Relaxed surfaces of IrPt3Pd12Sb16 (P-3m1)

Miller indices refer to the conventional cell with roughly a = 8.2 Å, c = 11.3 Å. A slab's termination, or an adsorbate's site, needn't be the most stable one. Unless it was free, the lattice is the bulk crystal's, which may come from another functional.

A (10-10) slab (1 Ir, 12 Pd, 3 Pt and 16 Sb atoms), relaxed in RPBE with the first 8 atoms held:
32
Lattice="8.4 0 0 0 11.3364 0 0 0 20.4246" pbc="T T F"
Sb 2.133 1.391 9.57
Sb 6.267 1.391 9.57
Sb 2.092 7.089 9.594
Sb 6.308 7.089 9.594
Sb 4.2 4.248 10.81
Sb 0 4.252 10.802
Sb 0 9.922 10.802
Sb 4.2 9.945 10.764
Sb 2.147 4.241 7.306
Sb 6.253 4.241 7.306
Sb 2.191 9.965 7.319
Sb 6.209 9.965 7.319
Pt 4.2 2.783 8.425
Pt 4.2 8.453 8.445
Pd 0 2.837 8.476
Pd 0 5.648 8.462
Pt 4.2 5.663 8.469
Pd 0 8.536 8.456
Pd 0 11.323 8.453
Ir 4.2 11.311 8.497
Pd 2.095 0.008 11.93
Pd 6.305 0.008 11.93
Pd 2.102 2.827 11.908
Pd 6.298 2.827 11.908
Pd 2.088 5.676 11.93
Pd 6.312 5.676 11.93
Pd 2.121 8.507 11.908
Pd 6.279 8.507 11.908
Sb 0 1.433 13.046
Sb 0 7.123 13.043
Sb 4.2 1.419 13.067
Sb 4.2 7.036 13.071

A (10-10) slab (1 Ir, 12 Pd, 3 Pt and 16 Sb atoms), relaxed in RPBE with the first 16 atoms held:
32
Lattice="8.4 0 0 0 11.3364 0 0 0 20.4246" pbc="T T F"
Sb 2.147 4.241 6.056
Sb 6.253 4.241 6.056
Sb 2.191 9.965 6.069
Sb 6.209 9.965 6.069
Pd 0 2.837 7.226
Pt 4.2 2.783 7.175
Pd 0 5.648 7.212
Pt 4.2 5.663 7.219
Pd 0 8.536 7.206
Pt 4.2 8.453 7.195
Pd 0 11.323 7.203
Ir 4.2 11.311 7.247
Sb 2.133 1.391 8.32
Sb 6.267 1.391 8.32
Sb 2.092 7.089 8.344
Sb 6.308 7.089 8.344
Sb 4.2 10.003 9.626
Sb 0 4.25 9.682
Sb 4.2 4.271 9.696
Sb 0 9.927 9.682
Pd 2.089 0.029 10.724
Pd 6.311 0.029 10.724
Pd 2.106 2.829 10.698
Pd 6.294 2.829 10.698
Pd 2.083 5.697 10.721
Pd 6.317 5.697 10.721
Pd 2.134 8.512 10.681
Pd 6.266 8.512 10.681
Sb 0 1.453 11.848
Sb 0 7.151 11.825
Sb 4.2 1.428 11.868
Sb 4.2 7.047 11.859

A (10-10) slab (1 Ir, 12 Pd, 3 Pt and 16 Sb atoms), relaxed in RPBE with the first 16 atoms held:
32
Lattice="8.4 0 0 0 11.3364 0 0 0 20.4246" pbc="T T F"
Sb 0 1.433 6.129
Sb 4.2 1.419 6.107
Sb 4.2 7.036 6.104
Sb 0 7.123 6.132
Pd 2.095 0.008 7.244
Pd 6.305 0.008 7.244
Pd 2.088 5.676 7.244
Pd 6.312 5.676 7.244
Pd 2.102 2.827 7.267
Pd 6.298 2.827 7.267
Pd 2.121 8.507 7.267
Pd 6.279 8.507 7.267
Sb 4.2 4.248 8.364
Sb 0 4.252 8.373
Sb 0 9.922 8.373
Sb 4.2 9.945 8.411
Sb 2.092 1.4 9.732
Sb 6.308 1.4 9.732
Sb 2.073 7.07 9.734
Sb 6.327 7.07 9.734
Ir 4.2 11.307 10.691
Pd 0 2.849 10.757
Pt 4.2 2.782 10.777
Pd 0 5.627 10.78
Pt 4.2 5.645 10.751
Pd 0 8.544 10.772
Pt 4.2 8.454 10.764
Pd 0 11.304 10.777
Sb 2.154 4.229 11.929
Sb 6.247 4.229 11.929
Sb 2.201 9.962 11.896
Sb 6.199 9.962 11.896

A (10-10) slab with H added as an adsorbate (1 H, 1 Ir, 12 Pd, 3 Pt and 16 Sb atoms), relaxed in RPBE with the first 16 atoms held:
33
Lattice="8.4 0 0 0 11.3364 0 0 0 20.4246" pbc="T T F"
Sb 0 1.433 6.129
Sb 4.2 1.419 6.107
Sb 4.2 7.036 6.104
Sb 0 7.123 6.132
Pd 2.095 0.008 7.244
Pd 6.305 0.008 7.244
Pd 2.088 5.676 7.244
Pd 6.312 5.676 7.244
Pd 2.102 2.827 7.267
Pd 6.298 2.827 7.267
Pd 2.121 8.507 7.267
Pd 6.279 8.507 7.267
Sb 4.2 4.248 8.364
Sb 0 4.252 8.373
Sb 0 9.922 8.373
Sb 4.2 9.945 8.411
Sb 2.104 1.387 9.724
Sb 6.296 1.387 9.724
Sb 2.092 7.073 9.743
Sb 6.308 7.072 9.743
Pd 0 2.857 10.758
Pd 0 5.636 10.78
Pt 4.2 5.613 10.781
Pd 0 8.535 10.777
Pt 4.2 8.465 10.791
Pd 0 11.29 10.78
Ir 4.2 11.296 10.837
Pt 4.2 2.802 10.923
H 4.2 1.28 11.966
Sb 2.109 4.271 11.985
Sb 6.291 4.271 11.985
Sb 2.174 9.925 11.964
Sb 6.226 9.925 11.964

A (10-10) slab with H added as an adsorbate (1 H, 1 Ir, 12 Pd, 3 Pt and 16 Sb atoms), relaxed in RPBE with the first 16 atoms held:
33
Lattice="8.4 0 0 0 11.3364 0 0 0 20.4246" pbc="T T F"
Sb 0 1.433 6.129
Sb 4.2 1.419 6.107
Sb 4.2 7.036 6.104
Sb 0 7.123 6.132
Pd 2.095 0.008 7.244
Pd 6.305 0.008 7.244
Pd 2.088 5.676 7.244
Pd 6.312 5.676 7.244
Pd 2.102 2.827 7.267
Pd 6.298 2.827 7.267
Pd 2.121 8.507 7.267
Pd 6.279 8.507 7.267
Sb 4.2 4.248 8.364
Sb 0 4.252 8.373
Sb 0 9.922 8.373
Sb 4.2 9.945 8.411
Sb 2.115 1.395 9.739
Sb 6.283 1.395 9.739
Sb 2.071 7.073 9.723
Sb 6.328 7.073 9.723
Ir 4.199 11.274 10.705
Pd -0.001 2.836 10.753
Pt 4.199 2.81 10.801
Pd -0.001 5.606 10.783
Pd -0.001 8.552 10.775
Pd 8.399 11.311 10.783
Pt 4.199 5.633 10.906
Pt 4.199 8.456 10.935
Sb 2.114 4.179 11.992
Sb 6.284 4.179 11.992
H 4.2 7.019 11.991
Sb 2.172 10.003 11.955
Sb 6.227 10.003 11.955

A (10-10) slab with S added as an adsorbate (1 Ir, 12 Pd, 3 Pt, 1 S and 16 Sb atoms), relaxed in RPBE with the first 16 atoms held:
33
Lattice="8.4 0 0 0 11.3364 0 0 0 20.4246" pbc="T T F"
Sb 0 1.433 6.129
Sb 4.2 1.419 6.107
Sb 4.2 7.036 6.104
Sb 0 7.123 6.132
Pd 2.095 0.008 7.244
Pd 6.305 0.008 7.244
Pd 2.088 5.676 7.244
Pd 6.312 5.676 7.244
Pd 2.102 2.827 7.267
Pd 6.298 2.827 7.267
Pd 2.121 8.507 7.267
Pd 6.279 8.507 7.267
Sb 4.2 4.248 8.364
Sb 0 4.252 8.373
Sb 0 9.922 8.373
Sb 4.2 9.945 8.411
Sb 2.089 1.376 9.697
Sb 6.311 1.369 9.703
Sb 2.114 7.082 9.737
Sb 6.287 7.077 9.736
Pd 0.004 5.651 10.747
Pd 8.398 8.516 10.745
Pd 0.001 2.872 10.771
Pt 4.212 2.879 10.782
Pt 4.198 5.676 10.82
Pt 4.204 8.477 10.811
Pd 0.002 11.272 10.778
Ir 4.19 11.304 10.922
Sb 2.1 4.299 11.985
Sb 6.307 4.32 11.982
Sb 2.141 9.854 11.975
Sb 6.257 9.871 11.966
S 4.143 1.47 12.675

A (10-10) slab with S added as an adsorbate (1 Ir, 12 Pd, 3 Pt, 1 S and 16 Sb atoms), relaxed in RPBE with the first 16 atoms held:
33
Lattice="8.4 0 0 0 11.3364 0 0 0 20.4246" pbc="T T F"
Sb 2.147 4.241 6.056
Sb 6.253 4.241 6.056
Sb 2.191 9.965 6.069
Sb 6.209 9.965 6.069
Pd 0 2.837 7.226
Pt 4.2 2.783 7.175
Pd 0 5.648 7.212
Pt 4.2 5.663 7.219
Pd 0 8.536 7.206
Pt 4.2 8.453 7.195
Pd 0 11.323 7.203
Ir 4.2 11.311 7.247
Sb 2.133 1.391 8.32
Sb 6.267 1.391 8.32
Sb 2.092 7.089 8.344
Sb 6.308 7.089 8.344
Sb 4.2 4.126 9.597
Sb 4.2 10.026 9.592
Sb 0 4.389 9.721
Sb 0 9.992 9.664
Pd 2.111 0.037 10.724
Pd 6.289 0.037 10.724
Pd 2.052 2.838 10.686
Pd 6.348 2.838 10.686
Pd 2.053 8.505 10.724
Pd 6.347 8.505 10.724
Pd 2.199 5.674 10.857
Pd 6.201 5.674 10.857
Sb 0 7.046 11.835
Sb 0 1.406 11.881
Sb 4.2 1.458 11.861
Sb 4.2 8.049 12.256
S 4.2 5.636 12.37

A (10-10) slab with S added as an adsorbate (1 Ir, 12 Pd, 3 Pt, 1 S and 16 Sb atoms), relaxed in RPBE with the first 16 atoms held:
33
Lattice="8.4 0 0 0 11.3364 0 0 0 20.4246" pbc="T T F"
Sb 2.147 4.241 6.056
Sb 6.253 4.241 6.056
Sb 2.191 9.965 6.069
Sb 6.209 9.965 6.069
Pd 0 2.837 7.226
Pt 4.2 2.783 7.175
Pd 0 5.648 7.212
Pt 4.2 5.663 7.219
Pd 0 8.536 7.206
Pt 4.2 8.453 7.195
Pd 0 11.323 7.203
Ir 4.2 11.311 7.247
Sb 2.133 1.391 8.32
Sb 6.267 1.391 8.32
Sb 2.092 7.089 8.344
Sb 6.308 7.089 8.344
Sb 0 4.343 9.607
Sb 0 9.917 9.627
Sb 4.2 9.969 9.59
Sb 4.2 4.12 9.703
Pd 2.139 5.691 10.708
Pd 6.261 5.691 10.708
Pd 2.115 8.508 10.671
Pd 6.285 8.508 10.671
Pd 2.149 0.037 10.795
Pd 6.251 0.037 10.795
Pd 2.025 2.846 10.854
Pd 6.375 2.846 10.854
Sb 0 7.119 11.811
Sb 4.2 1.495 11.887
Sb 4.2 7.095 11.875
Sb 0 0.384 12.349
S 0 2.813 12.324

A (10-10) slab with S added as an adsorbate (1 Ir, 12 Pd, 3 Pt, 1 S and 16 Sb atoms), relaxed in RPBE with the first 16 atoms held:
33
Lattice="8.4 0 0 0 11.3364 0 0 0 20.4246" pbc="T T F"
Sb 2.147 4.241 6.056
Sb 6.253 4.241 6.056
Sb 2.191 9.965 6.069
Sb 6.209 9.965 6.069
Pd 0 2.837 7.226
Pt 4.2 2.783 7.175
Pd 0 5.648 7.212
Pt 4.2 5.663 7.219
Pd 0 8.536 7.206
Pt 4.2 8.453 7.195
Pd 0 11.323 7.203
Ir 4.2 11.311 7.247
Sb 2.133 1.391 8.32
Sb 6.267 1.391 8.32
Sb 2.092 7.089 8.344
Sb 6.308 7.089 8.344
Sb 4.2 10.035 9.623
Sb 0 4.222 9.693
Sb 4.2 4.19 9.656
Sb 0 9.946 9.684
Pd 2.085 0.018 10.742
Pd 6.315 0.018 10.742
Pd 2.113 2.819 10.709
Pd 6.287 2.819 10.709
Pd 2.085 5.69 10.714
Pd 6.315 5.69 10.714
Pd 2.107 8.504 10.697
Pd 6.293 8.504 10.697
Sb 0 7.127 11.817
Sb 4.2 1.408 11.882
Sb 0 1.45 11.886
Sb 4.2 7.076 11.854
S 4.2 7.046 14.132
